Relaxed surfaces of P3Sc3SLi2 (R3m)

Miller indices refer to the conventional cell with roughly a = 3.8 Å, c = 75.4 Å. A slab's termination, or an adsorbate's site, needn't be the most stable one. Unless it was free, the lattice is the bulk crystal's, which may come from another functional.

A (0001) slab (4 Li, 6 P, 2 S and 6 Sc atoms), relaxed in r2SCAN with the first 10 atoms held:
18
Lattice="3.8099 0 0 -1.9049 3.2995 0 0 0 38.4155" pbc="T T F"
Sc 1.905 1.1 12.917
P 0 2.2 14.468
Sc 0 0 15.969
P 1.905 1.1 17.507
Sc 0 2.2 19.004
P 0 0 20.548
Sc 1.905 1.1 22.019
P 0 2.2 23.599
Sc 0 0 25.022
S 1.905 1.1 26.608
Li 0 0 7.433
P 1.905 1.1 8.405
Sc 0 2.2 9.837
P 0 0 11.44
Li 0 2.2 27.473
Li 1.905 1.1 29.092
S 0 2.2 29.984
Li 0 0 30.736

A (0001) slab (4 Li, 6 P, 2 S and 6 Sc atoms), relaxed in r2SCAN with the first 10 atoms held:
18
Lattice="3.8099 0 0 -1.9049 3.2995 0 0 0 38.3619" pbc="T T F"
P 0 2.2 11.731
Sc 0 0 13.174
P 1.905 1.1 14.773
Sc 0 2.2 16.256
P 0 0 17.807
Sc 1.905 1.1 19.308
P 0 2.2 20.846
Sc 0 0 22.343
P 1.905 1.1 23.888
Sc 0 2.2 25.358
Li 0 0 7.451
S 1.905 1.1 8.203
Li 0 2.2 9.097
Li 1.905 1.1 10.696
P 0 0 26.94
Sc 1.905 1.1 28.332
S 0 2.2 29.991
Li 0 0 30.724
